Relaxed surfaces of Sb2SnTeGa4 (I-4)

Miller indices refer to the conventional cell with roughly a = 6.2 Å, c = 12.3 Å. A slab's termination, or an adsorbate's site, needn't be the most stable one. Unless it was free, the lattice is the bulk crystal's, which may come from another functional.

A (102) slab (20 Ga, 10 Sb, 5 Sn and 5 Te atoms), relaxed in r2SCAN with the first 8 atoms held:
40
Lattice="6.1902 0 0 0 17.4341 0 0 0 23.1606" pbc="T T F"
Ga 1.488 8.63 11.53
Ga 1.607 17.379 11.498
Sb 3.095 2.161 11.567
Sb 3.095 6.519 11.567
Te 3.095 10.878 11.567
Ga 1.525 13.152 11.579
Sn 3.095 15.236 11.567
Ga 1.57 4.35 11.662
Sn 3.46 2.182 6.713
Sb 3.303 10.897 6.918
Sb 3.286 6.547 7.004
Te 3.155 15.206 7.159
Ga 2.081 4.283 7.632
Ga 2.004 0.202 7.716
Ga 1.971 8.736 7.704
Ga 1.932 12.919 7.785
Ga 4.478 2.121 9.232
Ga 4.644 10.82 9.242
Ga 4.588 6.614 9.331
Sb 6.162 0.024 9.395
Te 6.171 4.332 9.406
Sn 6.176 8.698 9.373
Sb 6.103 13.053 9.433
Ga 4.641 15.282 9.455
Sn 6.129 4.324 13.725
Ga 4.679 6.49 13.71
Sb 6.134 8.72 13.729
Te 6.155 17.41 13.717
Ga 4.569 2.228 13.812
Sb 0.01 13.025 13.769
Ga 4.539 15.122 13.77
Ga 4.578 10.898 14.002
Ga 1.923 4.215 15.375
Ga 1.953 8.893 15.435
Ga 2.066 17.412 15.414
Ga 2.043 12.919 15.481
Te 3.171 6.512 15.973
Sb 3.281 15.214 16.13
Sb 3.325 2.14 16.198
Sn 3.419 10.851 16.446

A (100) slab (16 Ga, 8 Sb, 4 Sn and 4 Te atoms), relaxed in r2SCAN:
32
Lattice="6.1902 0 0 0 12.2748 0 0 0 26.7793" pbc="T T F"
Ga 3.685 1.222 8.09
Ga 2.175 11.505 8.22
Sn 0.491 5.576 8.276
Te 3.151 9.138 8.675
Sb 5.991 0.147 8.888
Sb 2.722 3.5 8.954
Ga 1.437 7.37 10.124
Ga 4.869 4.746 10.165
Ga 1.487 1.607 10.435
Ga 4.594 10.686 10.41
Sb 0.042 9.072 11.742
Sb 3.173 6.101 11.787
Sn 3.027 12.257 11.847
Te 6.124 3.093 12.018
Ga 4.756 7.543 13.315
Ga 1.41 10.784 13.291
Ga 4.53 1.405 13.464
Ga 1.685 4.647 13.488
Te 3.162 9.23 14.761
Sn 0.068 6.119 14.932
Sb 3.053 2.934 15.037
Sb 6.112 12.238 14.992
Ga 1.609 7.744 16.345
Ga 4.691 4.548 16.369
Ga 4.417 10.883 16.615
Ga 1.658 1.233 16.655
Sb 0.373 9.637 17.826
Sb 3.295 6.284 17.891
Te 6.135 3.001 18.104
Sn 2.604 11.713 18.503
Ga 0.92 5.368 18.56
Ga 5.6 7.36 18.689

A (102) slab (40 Ga, 20 Sb, 10 Sn and 10 Te atoms), relaxed in r2SCAN with the first 32 atoms held:
80
Lattice="12.3805 0 0 0 17.4341 0 0 0 25.1759" pbc="T T F"
Ga 4.702 2.068 11.334
Ga 10.892 2.068 11.334
Sb 0 4.284 11.403
Sb 6.19 4.284 11.403
Sb 0 8.642 11.403
Sb 6.19 8.642 11.403
Ga 4.583 10.753 11.366
Ga 10.774 10.753 11.366
Te 0 13.001 11.403
Te 6.19 13.001 11.403
Ga 4.62 15.275 11.415
Ga 10.81 15.275 11.415
Sn 0 17.359 11.403
Sn 6.19 17.359 11.403
Ga 4.665 6.474 11.498
Ga 10.855 6.474 11.498
Ga 1.607 8.587 13.514
Ga 7.797 8.587 13.514
Ga 1.488 17.272 13.545
Ga 7.678 17.272 13.545
Te 3.095 2.086 13.583
Te 9.285 2.086 13.583
Ga 1.525 4.36 13.594
Ga 7.715 4.36 13.594
Sn 3.095 6.444 13.583
Sn 9.285 6.444 13.583
Sb 3.095 10.803 13.583
Sb 9.285 10.803 13.583
Sb 3.095 15.161 13.583
Sb 9.285 15.161 13.583
Ga 1.57 12.993 13.678
Ga 7.76 12.993 13.678
Ga 11.707 12.952 8.369
Sn 3.518 10.826 8.812
Sb 9.621 2.101 8.936
Sn 9.62 10.878 8.891
Sb 3.386 2.081 8.979
Te 9.428 6.388 9.108
Sb 9.519 15.11 9.055
Sb 3.317 15.209 9.05
Te 3.21 6.428 9.169
Ga 1.936 12.958 9.363
Ga 8.19 4.104 9.747
Ga 8.256 8.735 9.719
Ga 2.032 8.844 9.729
Ga 8.222 12.933 9.692
Ga 1.995 17.386 9.733
Ga 8.212 17.43 9.711
Ga 2.028 4.13 9.773
Ga 10.831 6.483 15.7
Te 6.209 8.639 15.677
Sn 6.108 12.941 15.735
Ga 4.662 15.115 15.748
Ga 10.93 15.104 15.721
Sb 6.126 17.359 15.745
Sb 0.044 4.315 15.795
Sb 6.183 4.285 15.777
Ga 4.534 6.422 15.808
Te 0.102 8.617 15.783
Ga 10.835 10.733 15.76
Sn 12.343 12.884 15.752
Sb 12.364 17.361 15.76
Ga 4.551 10.825 15.86
Ga 4.599 2.13 16.008
Ga 10.843 2.137 16.04
Ga 8.145 12.835 17.335
Ga 8.179 0.097 17.411
Ga 8.269 4.177 17.429
Ga 8.315 8.634 17.396
Ga 2 12.49 17.385
Ga 2.018 0.072 17.477
Ga 2.144 4.539 17.485
Te 3.151 15.033 17.967
Te 9.374 15.147 17.951
Sb 9.539 6.44 18.068
Sb 3.279 6.946 18.08
Sb 3.373 10.266 18.143
Sb 9.574 10.79 18.158
Sn 9.596 2.09 18.43
Sn 3.395 2.226 18.407

A (110) slab (12 Ga, 6 Sb, 3 Sn and 3 Te atoms), relaxed in r2SCAN with the first 8 atoms held:
24
Lattice="7.5384 0 0 -2.4552 7.1274 0 0 0 25.3069" pbc="T T F"
Te 3.769 0 11.543
Ga 3.763 2.763 11.517
Sb -1.228 3.564 11.543
Ga -1.301 6.233 11.569
Sn 0 0 13.732
Ga 0.067 2.608 13.674
Sb 2.542 3.564 13.732
Ga 2.639 6.214 13.79
Sb 1.52 7.007 6.886
Te -1.168 3.513 7.082
Ga 3.958 2.411 7.658
Ga -0.839 6.118 7.669
Sb 7.477 0.038 9.346
Ga 2.531 6.216 9.257
Ga 0.05 2.686 9.399
Sn 2.475 3.614 9.385
Sb 3.748 0.025 15.862
Te 6.306 3.556 15.863
Ga -1.246 6.317 15.938
Ga 3.63 2.72 16.082
Ga 0.583 2.368 17.612
Ga 2.894 5.907 17.582
Sb -2.333 6.984 18.266
Sn 2.819 3.447 18.55

A (121) slab (16 Ga, 8 Sb, 4 Sn and 4 Te atoms), relaxed in r2SCAN with the first 12 atoms held:
32
Lattice="7.5384 0 0 0.0864 11.5524 0 0 0 24.7155" pbc="T T F"
Ga 3.928 9.902 10.461
Te 1.314 9.084 10.824
Ga 2.444 2.482 11.1
Sn 7.538 1.658 11.499
Ga 1.32 6.536 11.895
Sb 6.311 5.786 12.174
Ga 7.557 10.819 12.541
Sb 5.083 9.913 12.85
Ga 6.384 3.306 13.162
Te 3.769 2.488 13.525
Ga 4.985 7.438 13.8
Sn 2.542 6.615 14.2
Sb 7.271 0.02 7.129
Ga 1.727 1.364 8.016
Te 6.117 4.124 8.043
Sn 4.704 8.281 8.411
Ga 1.131 3.752 8.458
Ga 7.013 9.506 8.756
Ga 6.305 1.604 9.113
Sb 3.782 0.84 9.554
Ga 5.152 6.028 9.767
Sb 2.641 5.012 10.175
Ga 3.936 0.01 14.797
Sb 1.254 10.82 14.943
Ga 2.706 4.225 15.307
Ga 0.933 8.245 15.402
Sb 0.219 3.248 15.485
Ga 6.887 0.83 16.178
Te 6.117 7.436 16.323
Ga 5.969 4.758 16.568
Sn 4.545 0.66 17.394
Sb 3.899 3.579 17.586

A (110) slab (24 Ga, 12 Sb, 6 Sn and 6 Te atoms), relaxed in r2SCAN:
48
Lattice="8.7543 0 0 0 12.2748 0 0 0 27.5272" pbc="T T F"
Sn 8.707 12.027 6.711
Sb 4.417 12.102 6.972
Ga 2.131 0.889 7.601
Ga 6.625 1.022 7.622
Sb 2.202 9.132 9.095
Ga 0.091 10.806 9.157
Te 6.569 9.236 9.25
Ga 4.303 10.77 9.322
Te 2.189 3.138 9.401
Sb 6.591 3.07 9.371
Ga 4.448 4.465 9.994
Ga 8.697 4.554 9.965
Sb 0.005 0.032 11.435
Ga 2.137 7.913 11.388
Sn 4.369 0.028 11.474
Ga 6.594 7.884 11.515
Ga 6.544 1.485 11.606
Ga 2.206 1.473 11.721
Sn 0.006 6.443 11.73
Sb 4.357 6.432 11.662
Ga 4.436 10.943 13.717
Ga 8.695 10.949 13.721
Sb 2.188 3.192 13.754
Te 6.568 3.206 13.755
Ga 0.06 4.811 13.806
Ga 4.319 4.805 13.81
Te 2.186 9.343 13.772
Sb 6.567 9.329 13.773
Sn 8.749 0.305 15.797
Ga 6.548 7.611 15.807
Sb 4.397 0.295 15.865
Ga 2.21 7.622 15.921
Ga 2.161 1.747 16.013
Ga 6.617 1.776 16.139
Sn 4.385 6.165 16.053
Sb 8.75 6.17 16.092
Ga 4.306 10.603 17.533
Ga 0.058 10.692 17.562
Te 6.565 9.275 18.126
Ga 4.451 4.633 18.205
Sb 2.164 9.208 18.156
Te 2.185 3.098 18.277
Sb 6.553 2.995 18.433
Ga 8.664 4.669 18.37
Ga 6.624 7.026 19.926
Ga 2.129 7.159 19.905
Sb 4.337 5.965 20.555
Sn 0.048 5.889 20.817
